Relaxed crystal structures

BiAlRuTe5 (P-3m1), relaxed in r2SCAN+rVV10:
{"group": "P-3m1", "cell": {"a": 4.225, "c": 30.342}, "sites": [["Bi", "2d", "1/3", "2/3", 0.0698], ["Al", "2d", "1/3", "2/3", 0.2755], ["Ru", "2d", "1/3", "2/3", 0.3618], ["Te", "1a", 0, 0, 0], ["Te", "1b", 0, 0, 0.5], ["Te", "2c", 0, 0, 0.2345], ["Te", "2c", 0, 0, 0.4043], ["Te", "2d", "1/3", "2/3", 0.6713], ["Te", "2d", "1/3", "2/3", 0.8713]]}

BiAlRuTe5 (Cm), relaxed in r2SCAN+rVV10:
{"group": "Cm", "cell": {"a": 24.234, "b": 4.122, "c": 5.444, "beta": 114.29}, "sites": [["Ru", "2a", 0, 0, 0], ["Te", "2a", 0.5324, 0, 0.7839], ["Te", "2a", 0.4661, 0, 0.2169], ["Te", "2a", 0.1179, 0, 0.3738], ["Te", "2a", 0.8826, 0, 0.6587], ["Al", "2a", 0.6335, 0, 0.6947], ["Te", "2a", 0.7296, 0, 1.1341], ["Bi", "2a", 0.3329, 0, 0.2074]]}

BiAlRuTe5 (Pnma), relaxed in r2SCAN+rVV10:
{"group": "Pnma", "cell": {"a": 37.274, "b": 4.143, "c": 6.495}, "sites": [["Ru", "4c", 0.2843, 0.25, 0.5501], ["Te", "4c", 0.2543, 0.25, 0.1862], ["Te", "4c", 0.3144, 0.25, 0.9165], ["Te", "4c", 0.3296, 0.75, 0.4762], ["Bi", "4c", 0.3683, 0.75, 0.0821], ["Te", "4c", 0.4162, 0.25, 0.3177], ["Al", "4c", 0.4657, 0.25, 0.0475], ["Te", "4c", 0.4683, 0.75, 0.7841]]}

BiAlRuTe5 (Pmn21), relaxed in r2SCAN+rVV10:
{"group": "Pmn2_1", "cell": {"a": 4.133, "b": 91.434, "c": 6.389}, "sites": [["Ru", "2a", 0, 0.0144, -0.0011], ["Ru", "2a", 0, 0.9569, -0.0011], ["Ru", "2a", 0, 0.0718, -0.0009], ["Ru", "2a", 0, 0.8993, -0.001], ["Ru", "2a", 0, 0.1292, 0], ["Te", "2a", 0, 0.0016, 0.6319], ["Te", "2a", 0, 0.0272, 0.3661], ["Te", "2a", 0, 0.9697, 0.366], ["Te", "2a", 0, 0.9441, 0.6319], ["Te", "2a", 0, 0.0591, 0.6316], ["Te", "2a", 0, 0.0847, 0.3656], ["Te", "2a", 0, 0.9123, 0.3661], ["Te", "2a", 0, 0.8867, 0.6292], ["Te", "2a", 0, 0.1165, 0.6381], ["Te", "2a", 0, 0.1412, 0.3701], ["Te", "2a", 0, 0.8522, 0.4276], ["Bi", "2a", 0, 0.8364, 0.0294], ["Te", "2a", 0, 0.183, 0.7699], ["Al", "2a", 0, 0.2039, 0.5043], ["Te", "2a", 0, 0.7941, 0.7385], ["Te", "2a", 0, 0.2301, 0.6917], ["Al", "2a", 0, 0.7676, 0.9288], ["Te", "2a", 0, 0.7482, 0.641], ["Bi", "2a", 0, 0.2764, 0.2366], ["Te", "2a", 0, 0.6979, 0.7136], ["Te", "2a", 0, 0.275, 0.7026], ["Bi", "2a", 0, 0.6992, 0.1805], ["Te", "2a", 0, 0.3253, 0.7748], ["Al", "2a", 0, 0.3448, 0.4874], ["Te", "2a", 0, 0.6527, 0.726], ["Te", "2a", 0, 0.3711, 0.6804], ["Al", "2a", 0, 0.6263, 0.9186], ["Te", "2a", 0, 0.607, 0.631], ["Bi", "2a", 0, 0.4176, 0.2282], ["Te", "2a", 0, 0.5568, 0.7003], ["Te", "2a", 0, 0.417, 0.6967], ["Bi", "2a", 0, 0.5572, 0.1671], ["Te", "2a", 0, 0.4674, 0.7669], ["Al", "2a", 0, 0.4887, 0.5048], ["Te", "2a", 0, 0.513, 0.7411]]}

BiAlRuTe5 (Pnma), relaxed in r2SCAN+rVV10:
{"group": "Pnma", "cell": {"a": 33.756, "b": 4.189, "c": 6.632}, "sites": [["Ru", "4c", 0.2872, 0.25, 0.2418], ["Te", "4c", 0.2545, 0.25, 0.8777], ["Te", "4c", 0.3206, 0.25, 0.6009], ["Te", "4c", 0.3374, 0.75, 0.1477], ["Al", "4c", 0.3575, 0.75, 0.7702], ["Te", "4c", 0.424, 0.75, 0.5891], ["Bi", "4c", 0.4866, 0.25, 0.7415], ["Te", "4c", 0.4497, 0.25, 0.1283]]}

BiAlRuTe5 (Pmn21), relaxed in r2SCAN+rVV10:
{"group": "Pmn2_1", "cell": {"a": 4.113, "b": 22.739, "c": 5.317}, "sites": [["Ru", "2a", 0, 0.069, 0], ["Te", "2a", 0, 0.9661, 0.7816], ["Te", "2a", 0, 0.8956, 0.2272], ["Te", "2a", 0, 0.1841, 0.162], ["Al", "2a", 0, 0.7962, 0.9587], ["Te", "2a", 0, 0.7028, 0.2188], ["Bi", "2a", 0, 0.6093, 0.8457], ["Te", "2a", 0, 0.4533, 0.6278]]}

BiAlRuTe5 (C2/m), relaxed in r2SCAN+rVV10:
{"group": "C2/m", "cell": {"a": 56.285, "b": 4.116, "c": 8.212, "beta": 94.81}, "sites": [["Bi", "4i", 0.2131, 0, 0.4103], ["Bi", "4i", 0.2856, 0, 0.0793], ["Al", "4i", 0.0948, 0, 0.2733], ["Al", "4i", 0.3854, 0, 0.1275], ["Ru", "4i", 0.0372, 0, 0.8178], ["Ru", "4i", 0.4646, 0, 0.677], ["Te", "4i", 0.0253, 0, 0.5033], ["Te", "4i", 0.0493, 0, 0.1395], ["Te", "4i", 0.1307, 0, 0.7259], ["Te", "4i", 0.1835, 0, 0.084], ["Te", "4i", 0.2496, 0, 0.7622], ["Te", "4i", 0.3161, 0, 0.4323], ["Te", "4i", 0.3762, 0, 0.8078], ["Te", "4i", 0.4218, 0, 0.5335], ["Te", "4i", 0.4335, 0, 0.1995], ["Te", "4i", 0.4931, 0, 0.1648]]}
